Relaxed point defects in InSe3 (P1)

Each is one defect in a periodic cell, named by the atoms that it adds and removes. Nearby atoms may have rearranged, and its site needn't be the most stable one. Unless it was free, the lattice is the bulk crystal's, which may come from another functional.

One interstitial H atom (HIn12Se36, charge +1), loosely relaxed in r2SCAN+rVV10:
49
Lattice="6.3995 -2.7844 -8.3676 9.6516 6.7753 -0.0041 8.4306 -4.0674 8.2703" pbc="T T T"
Se 8.537 -1.13 -7.898
Se 16.072 2.137 -6.696
Se 11.945 2.181 -6.526
Se 8.581 -1.132 -5.52
Se 12.695 -1.097 -5.509
In 8.492 -3.695 -5.236
In 14.099 3.097 -5.199
H 8.276 1.702 -3.122
Se 13.713 2.277 -2.768
Se 17.686 2.287 -2.815
Se 12.147 -4.448 -2.746
Se 9.416 2.584 -2.683
Se 11.943 -0.612 -2.588
Se 16.11 -0.643 -2.558
Se 7.933 -0.697 -2.477
Se 3.763 -0.636 -2.491
Se 6.564 -2.65 -2.367
Se 10.639 -2.607 -2.394
Se 14.797 -2.64 -2.398
Se 12.253 4.093 -2.248
In 12.324 -0.037 -0.121
In 16.396 -0.002 -0.082
In 4.186 0.021 -0.024
In 8.236 -0.002 -0.021
In 20.445 0.04 -0.004
Se 12.863 -5.155 0.442
Se 10.302 1.606 0.443
Se 14.345 1.613 0.405
Se 18.416 1.675 0.413
Se 6.222 1.662 0.469
Se 12.248 -1.927 1.673
Se 16.377 -1.891 1.728
Se 4.144 -1.875 1.757
Se 8.178 -1.87 1.77
Se 12.936 -5.177 2.825
Se 14.416 1.61 2.772
Se 10.4 1.656 2.818
Se 18.487 1.737 2.812
In 10.268 -0.901 3.12
In 14.281 -0.945 3.082
In 18.387 -0.8 3.112
In 6.174 -0.869 3.202
Se 13.841 -1.71 5.535
Se 9.911 -1.689 5.564
Se 17.617 2.328 5.694
Se 12.337 0.107 5.933
Se 16.034 0.566 5.924
Se 13.833 2.088 5.874
In 8.49 -3.986 8.195

One interstitial H atom (HIn12Se36, charge -1), loosely relaxed in r2SCAN+rVV10:
49
Lattice="6.3995 -2.7844 -8.3676 9.6516 6.7753 -0.0041 8.4306 -4.0674 8.2703" pbc="T T T"
Se 8.465 -1.07 -7.833
Se 16.014 2.187 -6.716
Se 11.872 2.208 -6.517
Se 12.641 -1.032 -5.472
Se 8.487 -1.132 -5.45
In 8.429 -3.711 -5.258
In 14.007 3.097 -5.11
Se 14.19 1.745 -3.022
Se 17.838 2.133 -2.861
Se 11.979 -4.353 -2.716
Se 11.842 -0.509 -2.552
Se 9.408 2.546 -2.619
Se 3.721 -0.507 -2.485
Se 16.008 3.614 -2.47
Se 10.406 -2.465 -2.395
Se 16.287 -0.865 -2.389
Se 7.776 -0.834 -2.403
Se 14.782 -2.722 -2.298
H 10.827 5.184 -2.252
Se 12.008 4.332 -2.1
In 14.832 -6.72 -0.155
In 8.172 -0.047 -0.051
In 12.237 0.014 -0.084
In 20.401 0.006 -0.056
In 4.152 0.147 -0.052
In 16.35 0.025 0.014
Se 14.28 1.65 0.392
Se 12.775 -5.14 0.48
Se 10.198 1.616 0.516
Se 6.222 1.71 0.509
Se 18.384 1.671 0.466
Se 12.223 -1.852 1.744
Se 4.127 -1.777 1.708
Se 16.302 -1.841 1.819
Se 8.11 -1.832 1.862
Se 14.298 1.697 2.787
Se 12.874 -5.18 2.862
Se 10.252 1.661 2.892
Se 18.386 1.727 2.861
In 10.219 -0.901 3.205
In 14.268 -0.855 3.188
In 18.365 -0.829 3.235
In 6.098 -0.798 3.256
Se 9.828 -1.81 5.608
Se 13.868 -1.741 5.569
Se 17.428 2.373 5.745
Se 16.248 0.271 5.932
Se 13.641 2.104 5.855
Se 12.314 0.098 6.009

One interstitial H atom (HIn12Se36, atomic moments summing to 0.7 μB), loosely relaxed in r2SCAN+rVV10:
49
Lattice="6.3995 -2.7844 -8.3676 9.6516 6.7753 -0.0041 8.4306 -4.0674 8.2703" pbc="T T T"
Se 8.459 -1.072 -7.838
Se 16.046 2.15 -6.674
Se 11.915 2.162 -6.53
Se 8.511 -1.11 -5.457
Se 12.642 -1.079 -5.454
In 8.44 -3.685 -5.208
In 14.056 3.042 -5.114
Se 13.901 1.845 -2.88
Se 17.679 2.271 -2.788
Se 11.998 -4.422 -2.713
Se 9.441 2.475 -2.66
Se 7.748 -0.666 -2.475
Se 11.871 -0.578 -2.546
Se 16.003 -0.643 -2.518
H 10.92 4.954 -2.493
Se 6.477 -2.726 -2.373
Se 10.503 -2.563 -2.36
Se 14.653 -2.618 -2.353
Se 3.759 -0.485 -2.422
Se 12.153 4.319 -1.92
In 14.856 -6.767 -0.146
In 12.273 -0.018 -0.071
In 16.348 0.042 -0.052
In 20.427 -0.033 -0.058
In 8.178 -0.036 -0.028
In 4.15 0.152 0.027
Se 14.29 1.651 0.446
Se 12.807 -5.181 0.486
Se 10.225 1.597 0.479
Se 18.411 1.635 0.457
Se 6.227 1.705 0.526
Se 16.278 -1.86 1.735
Se 8.114 -1.876 1.811
Se 12.214 -1.888 1.753
Se 4.102 -1.804 1.752
Se 14.328 1.678 2.83
Se 18.409 1.658 2.847
Se 12.885 -5.229 2.867
Se 10.281 1.652 2.856
In 6.12 -0.852 3.244
In 10.203 -0.906 3.189
In 14.267 -0.879 3.167
In 18.339 -0.91 3.16
Se 9.714 -1.702 5.611
Se 13.802 -1.689 5.583
Se 17.535 2.285 5.74
Se 13.605 2.155 5.839
Se 16.32 0.213 5.934
Se 12.302 0.154 5.992
